Relaxed structures: Fm-3m CoSi2(111) on R-3m MgAl2Se4(0001)

7 cells of CoSi2(111) on 7 of MgAl2Se4(0001), with [1-32] along [41-50]; the film is strained by +3.2% and +3.2% in the plane and −1.8% along its normal. The learned potential PET-MAD placed the film on the substrate, for up to three pairs of terminations. DFT then relaxed up to 6 Å on each side of the interface, with the rest of the substrate held and the rest of the film rigid, and the same atoms of each slab alone.

The interface (28 Al, 28 Co, 14 Mg, 56 Se and 56 Si atoms), relaxed in r2SCAN+rVV10:
182
Lattice="-1.9371 10.0654 0 -7.7483 -6.7102 0 0 0 50.4" pbc="T T F"
Se -7.745 -2.251 7.192
Se -3.871 -2.251 7.192
Se -5.808 1.104 7.192
Se -1.934 1.104 7.192
Se -7.745 4.459 7.192
Se -3.871 4.459 7.192
Se -1.934 7.814 7.192
Al -7.746 -4.488 8.251
Al -5.809 -1.133 8.251
Al -1.935 -1.133 8.251
Al -7.746 2.222 8.251
Al -3.872 2.222 8.251
Al -5.809 5.577 8.251
Al -1.935 5.577 8.251
Se -7.747 -4.474 10.535
Se -5.81 -1.119 10.535
Se -1.936 -1.119 10.535
Se -7.748 2.236 10.535
Se -3.873 2.236 10.535
Se -5.81 5.591 10.535
Se -1.936 5.591 10.535
Mg -7.748 -2.237 11.969
Mg -3.874 -2.237 11.969
Mg -5.811 1.118 11.969
Mg -1.937 1.118 11.969
Mg -7.748 4.473 11.969
Mg -3.874 4.473 11.969
Mg -1.937 7.829 11.969
Se -5.811 -3.355 13.401
Se -7.748 0 13.401
Se -3.874 0 13.401
Se 0 0 13.401
Se -5.811 3.355 13.401
Se -1.937 3.355 13.401
Se -3.874 6.71 13.401
Al -5.811 -3.355 15.686
Al -7.748 0 15.686
Al -3.874 0 15.686
Al 0 0 15.686
Al -5.811 3.355 15.686
Al -1.937 3.355 15.686
Al -3.874 6.71 15.686
Se -7.748 -2.237 16.738
Se -3.874 -2.237 16.738
Se -5.811 1.118 16.738
Se -1.937 1.118 16.738
Se -7.748 4.473 16.738
Se -3.874 4.473 16.738
Se -1.937 7.829 16.738
Se -5.811 -3.355 20.056
Se -7.748 0 20.056
Se -3.874 0 20.056
Se 0 0 20.056
Se -5.811 3.355 20.056
Se -1.937 3.355 20.056
Se -3.874 6.71 20.056
Al -7.748 -2.237 21.109
Al -3.874 -2.237 21.109
Al -5.811 1.118 21.109
Al -1.937 1.118 21.109
Al -7.748 4.473 21.109
Al -3.874 4.473 21.109
Al -1.937 7.829 21.109
Se -7.748 -2.237 23.393
Se -3.874 -2.237 23.393
Se -5.811 1.118 23.393
Se -1.937 1.118 23.393
Se -7.748 4.473 23.393
Se -3.874 4.473 23.393
Se -1.937 7.829 23.393
Mg -5.811 -3.355 24.826
Mg -7.748 0 24.826
Mg -3.874 0 24.826
Mg 0 0 24.826
Mg -5.811 3.355 24.826
Mg -1.937 3.355 24.826
Mg -3.874 6.71 24.826
Se -7.749 -4.476 26.264
Se -5.812 -1.119 26.263
Se -1.937 -1.119 26.262
Se -7.747 2.237 26.264
Se -3.874 2.237 26.263
Se -5.813 5.592 26.264
Se -1.937 5.591 26.263
Al -5.808 -1.127 28.549
Al -1.934 -1.115 28.549
Al -3.882 2.236 28.549
Al -1.938 5.59 28.549
Al -7.744 -4.482 28.55
Al -7.745 2.241 28.55
Al -5.818 5.589 28.551
Se -5.817 -3.359 29.613
Se -7.747 0 29.599
Se -3.874 -0.002 29.603
Se -9.681 3.348 29.613
Se -5.81 3.358 29.614
Se -1.935 3.35 29.6
Se -3.877 6.708 29.6
Si -7.747 4.415 33.048
Si -5.263 -1.826 33.064
Si -1.65 -0.379 33.064
Si -8.304 0.581 33.065
Si -4.71 2.027 33.065
Si -1.103 3.458 33.065
Si -4.152 5.848 33.062
Co -7.471 -1.495 33.65
Co -3.873 -0.053 33.643
Co -0.276 1.395 33.648
Co -6.924 2.34 33.649
Co -3.324 3.785 33.65
Co -6.356 6.176 33.649
Co -2.761 7.619 33.648
Si -6.632 -3.571 34.323
Si -3.04 -2.13 34.315
Si -6.088 0.267 34.316
Si -2.491 1.708 34.314
Si -9.131 2.675 34.323
Si -5.542 4.099 34.324
Si -1.937 5.54 34.319
Si -7.999 -5.325 35.914
Si -7.446 -1.493 35.916
Si -3.849 -0.054 35.911
Si -6.894 2.343 35.914
Si -3.296 3.782 35.915
Si -6.339 6.176 35.914
Si -2.74 7.617 35.914
Co -6.618 -3.572 36.627
Co -3.022 -2.133 36.621
Co -6.064 0.262 36.621
Co -2.468 1.699 36.62
Co -9.11 2.66 36.626
Co -5.512 4.095 36.627
Co -1.914 5.535 36.623
Si -5.24 -1.817 37.298
Si -1.643 -0.379 37.298
Si -8.284 0.58 37.298
Si -4.687 2.017 37.298
Si -1.09 3.454 37.298
Si -7.731 4.414 37.299
Si -4.134 5.852 37.298
Si -6.635 -3.591 38.91
Si -3.038 -2.153 38.91
Si -6.082 0.243 38.91
Si -2.484 1.681 38.91
Si -9.126 2.64 38.91
Si -5.528 4.078 38.91
Si -1.931 5.516 38.91
Co -5.252 -1.837 39.615
Co -1.654 -0.399 39.615
Co -8.296 0.559 39.615
Co -4.698 1.997 39.615
Co -1.101 3.435 39.615
Co -7.742 4.394 39.615
Co -4.145 5.832 39.615
Si -7.466 -1.515 40.336
Si -3.869 -0.077 40.336
Si -0.271 1.361 40.336
Si -6.913 2.32 40.336
Si -3.315 3.758 40.336
Si -6.359 6.154 40.336
Si -2.762 7.592 40.336
Si -5.251 -1.831 41.923
Si -1.653 -0.394 41.923
Si -8.295 0.565 41.923
Si -4.697 2.003 41.923
Si -1.1 3.441 41.923
Si -7.741 4.4 41.923
Si -4.144 5.837 41.923
Co -7.463 -1.513 42.617
Co -3.866 -0.075 42.617
Co -0.268 1.363 42.617
Co -6.91 2.322 42.617
Co -3.312 3.76 42.617
Co -6.356 6.156 42.617
Co -2.759 7.594 42.617
Si -6.637 -3.59 43.202
Si -3.039 -2.152 43.202
Si -6.083 0.244 43.202
Si -2.486 1.682 43.202
Si -9.127 2.641 43.202
Si -5.53 4.079 43.202
Si -1.933 5.517 43.202

The strained slab of Fm-3m CoSi2(111) alone (28 Co and 56 Si atoms), relaxed in r2SCAN+rVV10:
84
Lattice="-1.9371 10.0654 0 -7.7483 -6.7102 0 0 0 24" pbc="T T F"
Si -5.253 -1.811 6.943
Si -1.655 -0.373 6.943
Si -8.297 0.586 6.943
Si -4.699 2.024 6.943
Si -1.102 3.462 6.943
Si -7.744 4.42 6.943
Si -4.146 5.858 6.943
Co -7.465 -1.483 7.532
Co -3.868 -0.046 7.532
Co -0.27 1.392 7.532
Co -6.912 2.351 7.532
Co -3.314 3.789 7.532
Co -6.358 6.185 7.532
Co -2.761 7.623 7.532
Si -6.635 -3.559 8.204
Si -3.038 -2.121 8.204
Si -6.082 0.276 8.204
Si -2.485 1.714 8.204
Si -9.126 2.672 8.204
Si -5.528 4.11 8.204
Si -1.931 5.548 8.204
Si -7.996 -5.316 9.797
Si -7.442 -1.481 9.797
Si -3.845 -0.043 9.797
Si -6.889 2.353 9.797
Si -3.292 3.791 9.797
Si -6.336 6.188 9.797
Si -2.738 7.626 9.797
Co -6.614 -3.561 10.508
Co -3.017 -2.123 10.508
Co -6.061 0.274 10.508
Co -2.463 1.712 10.508
Co -9.104 2.67 10.508
Co -5.507 4.108 10.508
Co -1.91 5.546 10.508
Si -5.234 -1.805 11.18
Si -1.637 -0.367 11.18
Si -8.278 0.592 11.18
Si -4.681 2.03 11.18
Si -1.084 3.468 11.18
Si -7.725 4.426 11.18
Si -4.128 5.864 11.18
Si -6.627 -3.576 12.792
Si -3.029 -2.138 12.792
Si -6.073 0.258 12.792
Si -2.476 1.696 12.792
Si -9.117 2.655 12.792
Si -5.52 4.093 12.792
Si -1.923 5.531 12.792
Co -5.244 -1.822 13.497
Co -1.646 -0.385 13.497
Co -8.288 0.574 13.497
Co -4.69 2.012 13.497
Co -1.093 3.45 13.497
Co -7.734 4.409 13.497
Co -4.137 5.846 13.497
Si -8.011 -5.334 14.218
Si -7.458 -1.5 14.218
Si -3.861 -0.062 14.218
Si -6.904 2.335 14.218
Si -3.307 3.773 14.218
Si -6.351 6.169 14.218
Si -2.754 7.607 14.218
Si -5.243 -1.817 15.806
Si -1.645 -0.379 15.806
Si -8.287 0.58 15.806
Si -4.689 2.018 15.806
Si -1.092 3.456 15.806
Si -7.733 4.414 15.806
Si -4.136 5.852 15.806
Co -8.008 -5.332 16.5
Co -7.455 -1.498 16.5
Co -3.858 -0.06 16.5
Co -6.902 2.337 16.5
Co -3.304 3.775 16.5
Co -6.348 6.171 16.5
Co -2.751 7.609 16.5
Si -6.629 -3.575 17.084
Si -3.031 -2.137 17.084
Si -6.075 0.259 17.084
Si -2.478 1.697 17.084
Si -9.119 2.656 17.084
Si -5.522 4.094 17.084
Si -1.924 5.532 17.084
